Relaxed structures from a DFT study of a recoiling Ga atom in GaN (P63mc); wurtzite structure, bonded to 4 N, 192-atom cell at 0 K, away from that neighbour, 67° from pointing at a bonded neighbour, 72° from the c axis, on a line that passes 1.3 Å from the Ga atom 4.3 Å ahead

They can include metastable forms, forms that only their symmetry keeps from distorting, and reference structures, such as a clean host or a free molecule. Many lattices were held, and may come from another functional. Learned potentials proposed many of the starting structures, and made any amorphous part.

The perfect crystal (GaN), relaxed in r2SCAN with the lattice free:
{"group": "P6_3mc", "cell": {"a": 3.188, "c": 5.192}, "sites": [["Ga", "2b", "1/3", "2/3", 0], ["N", "2b", "1/3", "2/3", 0.3768]]}

A supercell (96 Ga and 96 N atoms), relaxed in r2SCAN:
192
Lattice="4.7818 8.2823 -10.3832 -4.7818 -8.2823 -10.3832 -4.7818 13.8038 0" pbc="T T T"
N 0 1.84 -18.81
N -1.594 4.601 -18.81
N -3.188 7.362 -18.81
N -4.782 10.122 -18.81
N -3.188 12.883 -18.81
Ga -1.594 0.922 -18.171
Ga 0 3.681 -18.17
Ga -1.592 6.442 -18.171
Ga -3.187 9.202 -18.172
Ga -4.783 11.963 -18.171
N -1.594 0.92 -16.215
N -3.188 3.681 -16.215
N 0 3.681 -16.215
N -4.782 6.442 -16.215
N -1.594 6.441 -16.214
N -6.376 9.202 -16.214
N -3.188 9.202 -16.214
N 0 9.202 -16.214
N -4.782 11.963 -16.215
N -1.594 11.963 -16.215
N -3.188 14.724 -16.215
Ga -1.594 -0.919 -15.576
Ga -3.189 1.841 -15.575
Ga 0 1.841 -15.574
Ga -4.782 4.602 -15.574
Ga -1.593 4.601 -15.575
Ga 1.594 4.6 -15.575
Ga -3.187 7.36 -15.575
Ga 0.001 7.363 -15.575
Ga -4.781 10.123 -15.575
Ga -1.594 10.124 -15.576
Ga -3.189 12.884 -15.575
N -3.188 -3.681 -13.619
N -4.782 -0.921 -13.619
N -1.594 -0.92 -13.619
N -3.188 1.84 -13.619
N 0 1.84 -13.619
N -4.782 4.601 -13.619
N -1.594 4.601 -13.619
N 1.594 4.601 -13.619
N -6.376 7.362 -13.619
N -3.188 7.362 -13.619
N 0 7.362 -13.619
N -4.782 10.122 -13.619
N -1.594 10.123 -13.619
N 1.594 10.123 -13.619
N -3.188 12.883 -13.619
N 0 12.883 -13.619
N -1.594 15.644 -13.619
Ga -3.187 -1.841 -12.98
Ga -4.783 0.92 -12.98
Ga -1.594 0.922 -12.979
Ga -6.376 3.683 -12.979
Ga -3.189 3.681 -12.979
Ga 0 3.681 -12.978
Ga -4.782 6.441 -12.978
Ga -1.592 6.442 -12.979
Ga 1.594 6.441 -12.98
Ga -6.374 9.203 -12.979
Ga -3.187 9.202 -12.98
Ga -0.001 9.202 -12.98
Ga -4.783 11.963 -12.98
Ga -1.594 11.965 -12.979
Ga -3.188 14.725 -12.979
Ga 0 14.724 -12.978
Ga -1.592 17.485 -12.979
N -4.782 -4.601 -11.023
N -6.376 -1.841 -11.023
N -3.188 -1.841 -11.023
N -4.782 0.92 -11.023
N -1.594 0.92 -11.023
N -6.376 3.681 -11.023
N -3.188 3.681 -11.023
N 0 3.681 -11.023
N -7.97 6.442 -11.023
N -4.782 6.442 -11.023
N -1.594 6.442 -11.023
N 1.594 6.442 -11.023
N -6.376 9.202 -11.023
N -3.188 9.202 -11.023
N 0 9.203 -11.023
N 3.188 9.203 -11.023
N -4.782 11.963 -11.023
N -1.594 11.963 -11.023
N 1.594 11.963 -11.023
N -3.188 14.724 -11.023
N 0 14.724 -11.023
N -1.594 17.485 -11.023
N 0 20.245 -11.023
Ga -4.782 -6.441 -10.382
Ga -3.187 -3.683 -10.383
Ga -4.781 -0.92 -10.384
Ga -1.594 -0.919 -10.384
Ga -6.376 1.841 -10.384
Ga -3.189 1.841 -10.383
Ga 0 1.841 -10.382
Ga -7.971 4.602 -10.383
Ga -4.782 4.602 -10.382
Ga -1.593 4.601 -10.383
Ga 1.594 4.6 -10.383
Ga -6.375 7.362 -10.383
Ga -3.187 7.36 -10.383
Ga 0.001 7.363 -10.384
Ga 3.188 7.363 -10.384
Ga -4.781 10.123 -10.384
Ga -1.594 10.124 -10.384
Ga 1.593 10.123 -10.383
Ga -3.189 12.884 -10.383
Ga 0 12.884 -10.382
Ga -1.593 15.644 -10.383
Ga 1.594 15.643 -10.383
Ga 0.001 18.406 -10.384
N -3.188 -3.681 -8.427
N -4.782 -0.921 -8.427
N -1.594 -0.92 -8.427
N -6.376 1.84 -8.427
N -3.188 1.84 -8.427
N 0 1.84 -8.427
N -4.782 4.601 -8.427
N -1.594 4.601 -8.427
N 1.594 4.601 -8.427
N -6.376 7.362 -8.427
N -3.188 7.362 -8.427
N 0 7.362 -8.427
N 3.188 7.362 -8.427
N -4.782 10.122 -8.427
N -1.594 10.123 -8.427
N 1.594 10.123 -8.427
N -3.188 12.883 -8.427
N 0 12.883 -8.427
N -1.594 15.644 -8.427
Ga -3.187 -1.841 -7.788
Ga -4.783 0.92 -7.788
Ga -1.594 0.922 -7.788
Ga -6.376 3.683 -7.788
Ga -3.189 3.682 -7.787
Ga 0 3.681 -7.786
Ga -7.97 6.442 -7.787
Ga -4.782 6.441 -7.786
Ga -1.592 6.442 -7.787
Ga 1.594 6.441 -7.788
Ga -6.374 9.203 -7.788
Ga -3.188 9.202 -7.788
Ga -0.001 9.202 -7.788
Ga -4.783 11.963 -7.788
Ga -1.594 11.965 -7.788
Ga 1.593 11.964 -7.787
Ga -3.189 14.724 -7.787
Ga 0 14.724 -7.786
Ga -1.592 17.485 -7.787
N -3.188 -1.841 -5.831
N -1.594 0.92 -5.831
N -3.188 3.681 -5.831
N 0 3.681 -5.831
N -4.782 6.442 -5.831
N -1.594 6.441 -5.831
N 1.594 6.442 -5.831
N -6.376 9.202 -5.831
N -3.188 9.202 -5.831
N 0 9.202 -5.831
N -4.782 11.963 -5.831
N -1.594 11.963 -5.831
N -3.188 14.724 -5.831
Ga -1.594 -0.919 -5.193
Ga -3.189 1.841 -5.192
Ga 0 1.841 -5.191
Ga -4.782 4.602 -5.191
Ga -1.593 4.601 -5.191
Ga 1.594 4.6 -5.192
Ga -6.375 7.362 -5.191
Ga -3.187 7.36 -5.192
Ga 0.001 7.363 -5.192
Ga -4.781 10.123 -5.192
Ga -1.594 10.124 -5.193
Ga -3.189 12.884 -5.192
Ga -1.593 15.644 -5.191
N -1.594 -0.92 -3.235
N 0 1.84 -3.236
N -1.594 4.601 -3.236
N -3.188 7.362 -3.235
N -4.782 10.122 -3.235
N -1.594 10.123 -3.235
N -3.188 12.883 -3.235
Ga -1.594 0.922 -2.596
Ga -3.189 3.681 -2.595
Ga 0 3.681 -2.595
Ga -1.592 6.442 -2.596
Ga -3.187 9.202 -2.597
Ga -4.783 11.963 -2.596
Ga -3.189 14.725 -2.595
N -3.188 9.202 -0.64
Ga -1.593 4.601 0.001

A supercell after a recoil (96 Ga and 96 N atoms), relaxed in r2SCAN:
192
Lattice="4.7818 8.2823 -10.3832 -4.7818 -8.2823 -10.3832 -4.7818 13.8038 0" pbc="T T T"
N -1.52 4.664 -18.774
N -3.082 7.422 -18.783
N -4.685 10.195 -18.774
N -3.098 12.948 -18.756
N 0.087 1.901 -18.75
Ga 0.126 3.772 -18.179
Ga -1.495 0.99 -18.13
Ga -3.094 3.746 -18.141
Ga -1.482 6.489 -18.149
Ga -3.108 9.256 -18.134
Ga -4.687 12.037 -18.13
N -1.505 0.968 -16.167
N -3.106 3.736 -16.181
N 0.07 3.723 -16.167
N -4.709 6.483 -16.205
N -1.512 6.494 -16.183
N -6.298 9.24 -16.2
N -3.097 9.248 -16.177
N 0.104 9.258 -16.184
N -4.686 12.014 -16.171
N -1.5 12.021 -16.168
N -3.09 14.777 -16.156
Ga 1.684 4.645 -15.606
Ga -6.28 7.405 -15.561
Ga -1.497 10.179 -15.55
Ga -1.5 -0.869 -15.535
Ga -3.095 1.895 -15.544
Ga 0.09 1.9 -15.544
Ga -1.501 4.646 -15.546
Ga -4.678 4.652 -15.528
Ga -3.105 7.401 -15.55
Ga 0.063 7.418 -15.523
Ga -4.689 10.175 -15.543
Ga -3.094 12.942 -15.528
N -3.107 -3.622 -13.621
N -4.697 -0.868 -13.615
N -1.491 -0.87 -13.571
N -3.109 1.897 -13.586
N 0.094 1.904 -13.581
N -4.696 4.66 -13.58
N -1.508 4.666 -13.587
N 1.69 4.67 -13.609
N -6.315 7.388 -13.644
N -3.116 7.404 -13.602
N 0.077 7.424 -13.568
N -4.683 10.177 -13.588
N -1.482 10.176 -13.598
N 1.712 10.179 -13.604
N 0.106 12.936 -13.59
N -1.486 15.707 -13.585
N -3.096 12.936 -13.545
Ga -1.51 0.984 -12.976
Ga -3.097 3.744 -12.955
Ga 0.097 3.757 -12.975
Ga -3.078 9.241 -12.983
Ga -4.701 12.001 -12.958
Ga -1.477 12.011 -12.965
Ga -3.085 14.805 -12.979
Ga 0.111 14.778 -12.959
Ga -1.502 17.563 -12.972
Ga -3.117 -1.809 -12.902
Ga -4.696 0.948 -12.936
Ga -6.253 3.717 -12.89
Ga -7.887 6.526 -12.894
Ga -4.719 6.51 -12.93
Ga -1.523 6.503 -12.944
Ga 1.652 6.487 -12.908
Ga -6.327 9.25 -12.946
Ga 0.116 9.264 -12.942
N -6.228 9.132 -11.103
N -4.822 -4.621 -11.033
N -6.288 -1.779 -10.995
N -3.118 -1.653 -11.037
N -4.723 0.993 -10.986
N -1.485 1.057 -11.002
N -6.284 3.735 -10.952
N -3.096 3.754 -11.001
N 0.106 3.772 -11.012
N -7.899 6.486 -10.965
N -4.693 6.471 -10.983
N -1.493 6.494 -10.993
N 1.681 6.504 -10.967
N -3.008 9.22 -11.037
N 3.274 9.244 -10.951
N 0.111 9.274 -10.989
N -1.492 12.025 -10.996
N 1.658 12.03 -10.981
N -3.076 14.833 -11.003
N 0.102 14.782 -11
N -1.494 17.572 -11.009
N 0.097 20.302 -10.959
N -4.68 12.012 -10.859
Ga -1.618 -0.79 -10.502
Ga -4.712 9.928 -10.527
Ga -3.021 13.011 -10.469
Ga -6.227 -3.636 -10.36
Ga -4.668 -0.897 -10.356
Ga -3.141 1.922 -10.408
Ga 0.103 1.953 -10.402
Ga -1.5 4.662 -10.368
Ga 1.695 4.677 -10.362
Ga -3.098 7.385 -10.364
Ga 0.091 7.433 -10.358
Ga -1.482 10.181 -10.359
Ga -1.456 15.744 -10.407
Ga 1.709 15.698 -10.362
Ga -4.683 -6.323 -10.33
Ga -6.294 1.897 -10.336
Ga -7.875 4.673 -10.329
Ga -4.69 4.66 -10.339
Ga -6.323 7.439 -10.349
Ga 3.285 7.429 -10.339
Ga 1.707 10.198 -10.339
Ga 0.106 12.944 -10.347
Ga 0.105 18.473 -10.347
Ga -4.737 11.822 -8.796
N -4.683 10.013 -8.517
N -4.673 -0.85 -8.383
N -6.305 1.905 -8.377
N 0.092 1.938 -8.429
N -3.174 1.951 -8.436
N -4.704 4.673 -8.383
N -1.509 4.664 -8.41
N 1.684 4.671 -8.404
N -6.297 7.406 -8.386
N -3.095 7.408 -8.406
N 0.08 7.434 -8.402
N 3.279 7.424 -8.382
N -1.518 10.208 -8.4
N 1.68 10.187 -8.382
N 0.05 12.94 -8.387
N -3.175 12.979 -8.371
N -1.435 15.754 -8.443
N -1.426 -0.803 -8.338
N -3.089 -3.592 -8.205
Ga -1.604 1.138 -7.87
Ga -3.009 14.935 -7.876
Ga -4.73 0.967 -7.758
Ga -3.116 3.787 -7.76
Ga 0.086 3.788 -7.76
Ga -4.709 6.52 -7.757
Ga -1.508 6.509 -7.764
Ga 1.68 6.524 -7.766
Ga -3.082 9.239 -7.77
Ga -6.347 9.261 -7.796
Ga 0.088 9.275 -7.763
Ga 0.128 14.775 -7.771
Ga -1.494 17.593 -7.764
Ga -3.101 -1.814 -7.739
Ga -6.294 3.748 -7.744
Ga -7.888 6.515 -7.74
Ga -1.529 12.025 -7.718
Ga -4.709 13.362 -6.888
N -1.419 0.904 -5.872
N -3.194 14.688 -5.892
N -3.079 3.718 -5.812
N 0.089 3.74 -5.819
N -4.677 6.488 -5.798
N -1.5 6.495 -5.817
N 1.69 6.501 -5.814
N -6.25 9.252 -5.794
N -3.087 9.266 -5.816
N 0.092 9.26 -5.809
N -1.503 12.01 -5.772
N -3.112 -1.753 -5.749
N -4.69 12.077 -5.558
Ga -3.094 1.892 -5.165
Ga -4.68 4.652 -5.158
Ga -1.501 4.664 -5.15
Ga 1.68 4.671 -5.159
Ga -6.268 7.421 -5.164
Ga -3.088 7.416 -5.166
Ga 0.097 7.417 -5.17
Ga -4.683 10.164 -5.174
Ga 0.092 1.948 -5.116
Ga -1.49 10.155 -5.14
Ga -1.614 -0.909 -4.957
Ga -2.995 12.897 -4.966
N 0.096 1.89 -3.211
N -1.498 4.665 -3.222
N -3.091 7.424 -3.212
N -4.68 10.192 -3.207
N -1.504 10.177 -3.193
N -1.52 -0.848 -3.077
N -3.069 12.944 -3.087
Ga -1.492 6.494 -2.562
Ga -3.101 9.256 -2.557
Ga -1.489 1.015 -2.496
Ga -3.065 3.75 -2.543
Ga 0.11 3.756 -2.487
Ga -4.683 12.013 -2.516
N -3.102 9.26 -0.603
